Relaxed structures: I4/mmm Li2CN2(101) on Pnma Ca2Si(100)

5 cells of Li2CN2(101) on 2 of Ca2Si(100), with [10-1] along [010]; the film is strained by +1.7% and −1.0% in the plane and +0.2% along its normal. The learned potential PET-MAD placed the film on the substrate, for up to three pairs of terminations. DFT then relaxed up to 6 Å on each side of the interface, with the rest of the substrate held and the rest of the film rigid, and the same atoms of each slab alone.

The interface (30 C, 48 Ca, 60 Li, 60 N and 24 Si atoms), relaxed in r2SCAN+rVV10:
222
Lattice="-9.618 0 0 -4.809 -8.9982 0 0 0 56" pbc="T T F"
Ca -8.418 -1.705 7.209
Ca -3.609 -1.705 7.209
Ca -8.423 -5.351 7.682
Ca -3.614 -5.351 7.682
Si -10.822 -3.446 8.325
Si -6.013 -3.446 8.325
Si -13.226 -8.049 8.74
Si -8.417 -8.049 8.74
Ca -6.011 -0.528 9.378
Ca -1.202 -0.528 9.378
Ca -10.818 -6.102 10.264
Ca -6.009 -6.102 10.264
Ca -8.412 -2.884 10.626
Ca -3.603 -2.884 10.626
Ca -13.225 -8.321 11.704
Ca -8.416 -8.321 11.704
Si -8.416 -5.436 12.411
Si -3.607 -5.436 12.411
Si -6.011 -0.936 12.364
Si -1.202 -0.936 12.364
Ca -10.82 -3.823 13.113
Ca -6.011 -3.823 13.113
Ca -10.82 -7.391 14.139
Ca -6.011 -7.391 14.139
Ca -8.416 -1.607 14.43
Ca -3.607 -1.607 14.43
Ca -8.416 -5.175 15.457
Ca -3.607 -5.175 15.457
Si -13.225 -8.062 16.206
Si -8.416 -8.062 16.206
Si -10.82 -3.563 16.159
Si -6.011 -3.563 16.159
Ca -6.011 -0.676 16.908
Ca -1.202 -0.676 16.908
Ca -10.82 -6.106 17.934
Ca -6.011 -6.106 17.934
Ca -8.416 -2.892 18.225
Ca -3.607 -2.892 18.225
Ca -13.225 -8.322 19.252
Ca -8.416 -8.322 19.252
Si -8.416 -5.436 20.001
Si -3.607 -5.436 20.001
Si -6.011 -0.936 19.953
Si -1.202 -0.936 19.953
Ca -10.82 -3.823 20.703
Ca -6.011 -3.823 20.703
Ca -10.82 -7.391 21.729
Ca -6.011 -7.391 21.729
Ca -8.416 -1.607 22.02
Ca -3.607 -1.607 22.02
Ca -8.416 -5.175 23.046
Ca -3.607 -5.175 23.046
Si -13.226 -8.059 23.655
Si -10.82 -3.563 23.748
Si -6.011 -3.563 23.748
Si -8.449 -8.026 23.84
Ca -1.221 -0.654 24.41
Ca -6.022 -0.704 24.502
Ca -6.097 -6.054 25.519
Ca -10.736 -6.01 25.627
Ca -3.466 -2.926 25.881
Ca -8.501 -2.906 25.988
Ca -13.238 -8.306 26.576
Ca -8.473 -8.421 26.917
Si -1.178 -0.905 27.373
Si -6.19 -0.886 27.544
Si -3.549 -5.478 27.7
Si -8.361 -5.482 27.897
Ca -5.893 -3.668 28.42
Ca -10.934 -3.562 28.832
Ca -5.832 -7.247 28.956
Li -8.754 -1.261 29.077
Ca -11.076 -7.249 29.169
Li -4.587 -1.249 29.888
Li -8.691 -6.775 30.546
Li -4.048 -5.062 30.466
Li -8.623 -3.812 30.458
N -9.729 -2.146 30.634
N -5.018 -3.19 30.715
N -9.723 -8.518 30.906
N -9.874 -5.275 31.044
N -5.057 -6.631 31.112
C -1.155 -1.825 31.22
C -6.096 -3.326 31.303
C -10.843 -8.635 31.418
C -11.02 -5.159 31.464
C -6.176 -6.758 31.585
N -11.999 -8.701 31.813
N -12.19 -5.052 31.821
N -7.189 -3.461 31.842
N -2.204 -1.533 31.78
N -7.332 -6.911 31.97
Li -8.206 -1.548 32.03
Li -8.098 -8.807 32.132
Li -3.422 -3.168 32.109
Li -13.071 -6.982 32.196
Li -8.258 -5.163 32.378
Li -12.231 -8.739 33.846
Li -2.513 -1.534 33.822
Li -2.726 -5.1 33.865
Li -7.419 -3.32 33.873
Li -7.521 -6.966 33.965
N -8.333 -8.807 34.23
N -3.541 -3.258 34.195
N -8.333 -1.535 34.156
N -13.165 -6.95 34.252
N -8.363 -5.108 34.347
C -9.475 -8.77 34.681
C -4.693 -6.939 34.695
C -9.527 -5.109 34.739
C -4.675 -3.282 34.669
C -9.457 -1.53 34.656
N -10.618 -8.725 35.133
N -5.839 -6.926 35.138
N -10.689 -5.115 35.128
N -5.81 -3.315 35.139
N -0.963 -1.526 35.152
Li -6.726 -8.732 35.515
Li -11.535 -6.932 35.515
Li -6.726 -5.133 35.515
Li -1.917 -3.333 35.515
Li -6.726 -1.533 35.515
Li -10.792 -8.715 37.192
Li -5.983 -6.915 37.192
Li -10.792 -5.115 37.192
Li -5.983 -3.316 37.192
Li -1.174 -1.516 37.192
N -6.923 -8.652 37.551
N -11.732 -6.853 37.551
N -6.923 -5.053 37.551
N -2.114 -3.253 37.551
N -6.923 -1.454 37.551
C -8.048 -8.725 38.035
C -12.857 -6.926 38.035
C -8.048 -5.126 38.035
C -3.239 -3.326 38.035
C -8.048 -1.527 38.035
N -9.175 -8.799 38.518
N -4.366 -6.999 38.518
N -9.175 -5.2 38.518
N -4.366 -3.4 38.518
N -9.175 -1.601 38.518
Li -5.304 -8.732 38.877
Li -10.113 -6.932 38.877
Li -5.304 -5.133 38.877
Li -10.113 -3.333 38.877
Li -5.304 -1.533 38.877
Li -9.37 -8.715 40.554
Li -4.561 -6.915 40.554
Li -9.37 -5.115 40.554
Li -4.561 -3.316 40.554
Li -9.37 -1.516 40.554
N -5.5 -8.652 40.914
N -10.309 -6.853 40.914
N -5.5 -5.053 40.914
N -10.309 -3.253 40.914
N -5.5 -1.454 40.914
C -6.626 -8.725 41.397
C -11.435 -6.926 41.397
C -6.626 -5.126 41.397
C -1.817 -3.326 41.397
C -6.626 -1.527 41.397
N -7.753 -8.799 41.88
N -12.562 -6.999 41.88
N -7.753 -5.2 41.88
N -2.944 -3.4 41.88
N -7.753 -1.601 41.88
Li -13.5 -8.732 42.24
Li -8.691 -6.932 42.24
Li -3.882 -5.133 42.24
Li -8.691 -3.333 42.24
Li -3.882 -1.533 42.24
Li -7.947 -8.715 43.916
Li -12.756 -6.915 43.916
Li -7.947 -5.115 43.916
Li -3.139 -3.316 43.916
Li -7.947 -1.516 43.916
N -13.696 -8.652 44.276
N -8.887 -6.853 44.276
N -4.078 -5.053 44.276
N -8.887 -3.253 44.276
N -4.078 -1.454 44.276
C -5.218 -8.674 44.727
C -10.027 -6.875 44.727
C -5.218 -5.075 44.727
C -10.027 -3.275 44.727
C -5.218 -1.476 44.727
N -6.359 -8.69 45.175
N -11.168 -6.891 45.175
N -6.359 -5.091 45.175
N -11.168 -3.291 45.175
N -6.359 -1.492 45.175
Li -12.071 -8.689 45.586
Li -7.262 -6.89 45.586
Li -12.071 -5.09 45.586
Li -7.262 -3.29 45.586
Li -2.453 -1.491 45.586
Li -6.47 -8.691 47.231
Li -11.279 -6.892 47.231
Li -6.47 -5.092 47.231
Li -11.279 -3.292 47.231
Li -6.47 -1.493 47.231
N -12.138 -8.691 47.655
N -7.329 -6.891 47.655
N -12.138 -5.091 47.655
N -7.329 -3.292 47.655
N -2.52 -1.492 47.655
C -13.299 -8.692 48.063
C -8.49 -6.893 48.063
C -3.681 -5.093 48.063
C -8.49 -3.293 48.063
C -3.681 -1.494 48.063
N -4.839 -8.695 48.455
N -9.648 -6.895 48.455
N -4.839 -5.096 48.455
N -9.648 -3.296 48.455
N -4.839 -1.496 48.455
Li -10.423 -8.695 48.775
Li -5.614 -6.895 48.775
Li -10.423 -5.095 48.775
Li -5.614 -3.296 48.775
Li -0.805 -1.496 48.775

The strained slab of I4/mmm Li2CN2(101) alone (30 C, 60 Li and 60 N atoms), relaxed in r2SCAN+rVV10:
150
Lattice="-9.618 0 0 -4.809 -8.9982 0 0 0 32" pbc="T T F"
Li -13.921 -8.709 6.969
Li -9.113 -6.909 6.969
Li -4.304 -5.109 6.969
Li -9.113 -3.31 6.969
Li -4.304 -1.51 6.969
N -9.875 -8.709 7.287
N -5.066 -6.909 7.287
N -9.875 -5.109 7.287
N -5.066 -3.31 7.287
N -9.875 -1.51 7.287
C -11.04 -8.708 7.663
C -6.231 -6.909 7.663
C -11.04 -5.109 7.663
C -6.231 -3.309 7.663
C -1.422 -1.51 7.663
N -12.209 -8.708 8.051
N -7.4 -6.908 8.051
N -12.209 -5.108 8.051
N -7.4 -3.309 8.051
N -2.591 -1.509 8.051
Li -8.245 -8.708 8.487
Li -13.054 -6.908 8.487
Li -8.245 -5.108 8.487
Li -3.436 -3.309 8.487
Li -8.245 -1.509 8.487
Li -12.271 -8.706 10.134
Li -7.462 -6.906 10.134
Li -12.271 -5.106 10.134
Li -7.462 -3.307 10.134
Li -2.653 -1.507 10.134
N -8.351 -8.706 10.538
N -13.159 -6.907 10.538
N -8.351 -5.107 10.538
N -3.541 -3.308 10.538
N -8.351 -1.508 10.538
C -9.498 -8.7 10.974
C -4.689 -6.901 10.974
C -9.498 -5.101 10.974
C -4.689 -3.301 10.974
C -9.498 -1.502 10.974
N -10.647 -8.695 11.41
N -5.838 -6.896 11.41
N -10.647 -5.096 11.41
N -5.838 -3.296 11.41
N -1.029 -1.497 11.41
Li -6.742 -8.706 11.795
Li -11.551 -6.907 11.795
Li -6.742 -5.107 11.795
Li -1.933 -3.307 11.795
Li -6.742 -1.508 11.795
Li -10.808 -8.689 13.472
Li -5.999 -6.889 13.472
Li -10.808 -5.09 13.472
Li -5.999 -3.29 13.472
Li -1.19 -1.49 13.472
N -6.939 -8.627 13.832
N -11.747 -6.827 13.832
N -6.939 -5.027 13.832
N -2.13 -3.228 13.832
N -6.939 -1.428 13.832
C -8.064 -8.699 14.316
C -12.873 -6.9 14.316
C -8.064 -5.1 14.316
C -3.255 -3.3 14.316
C -8.064 -1.501 14.316
N -9.191 -8.773 14.799
N -4.382 -6.974 14.799
N -9.191 -5.174 14.799
N -4.382 -3.374 14.799
N -9.191 -1.575 14.799
Li -5.32 -8.706 15.158
Li -10.129 -6.907 15.158
Li -5.32 -5.107 15.158
Li -10.129 -3.307 15.158
Li -5.32 -1.508 15.158
Li -9.386 -8.689 16.834
Li -4.577 -6.889 16.834
Li -9.385 -5.09 16.834
Li -4.576 -3.29 16.834
Li -9.385 -1.49 16.834
N -5.516 -8.627 17.194
N -10.325 -6.827 17.194
N -5.516 -5.027 17.194
N -10.325 -3.228 17.194
N -5.516 -1.428 17.194
C -6.642 -8.699 17.678
C -11.451 -6.9 17.678
C -6.642 -5.1 17.678
C -1.833 -3.3 17.678
C -6.642 -1.501 17.678
N -7.769 -8.773 18.161
N -12.578 -6.974 18.161
N -7.769 -5.174 18.161
N -2.96 -3.374 18.161
N -7.769 -1.575 18.161
Li -13.516 -8.706 18.52
Li -8.707 -6.907 18.52
Li -3.898 -5.107 18.52
Li -8.707 -3.307 18.52
Li -3.898 -1.508 18.52
Li -7.963 -8.689 20.197
Li -12.772 -6.889 20.197
Li -7.963 -5.09 20.197
Li -3.154 -3.29 20.197
Li -7.963 -1.49 20.197
N -13.712 -8.627 20.557
N -8.903 -6.827 20.557
N -4.094 -5.027 20.557
N -8.903 -3.228 20.557
N -4.094 -1.428 20.557
C -5.234 -8.649 21.008
C -10.043 -6.849 21.008
C -5.234 -5.049 21.008
C -10.043 -3.25 21.008
C -5.234 -1.45 21.008
N -6.375 -8.665 21.455
N -11.184 -6.865 21.455
N -6.375 -5.065 21.455
N -11.184 -3.266 21.455
N -6.375 -1.466 21.455
Li -12.087 -8.663 21.866
Li -7.278 -6.864 21.866
Li -12.087 -5.064 21.866
Li -7.278 -3.264 21.866
Li -2.469 -1.465 21.866
Li -6.486 -8.666 23.511
Li -11.295 -6.866 23.511
Li -6.486 -5.066 23.511
Li -11.295 -3.267 23.511
Li -6.486 -1.467 23.511
N -12.153 -8.665 23.936
N -7.344 -6.865 23.936
N -12.153 -5.066 23.936
N -7.345 -3.266 23.936
N -2.536 -1.466 23.936
C -13.315 -8.666 24.344
C -8.506 -6.867 24.344
C -3.697 -5.067 24.344
C -8.506 -3.268 24.344
C -3.697 -1.468 24.344
N -4.855 -8.669 24.735
N -9.664 -6.869 24.735
N -4.855 -5.07 24.735
N -9.664 -3.27 24.735
N -4.855 -1.47 24.735
Li -10.439 -8.669 25.055
Li -5.63 -6.869 25.055
Li -10.439 -5.07 25.055
Li -5.63 -3.27 25.055
Li -0.821 -1.47 25.055
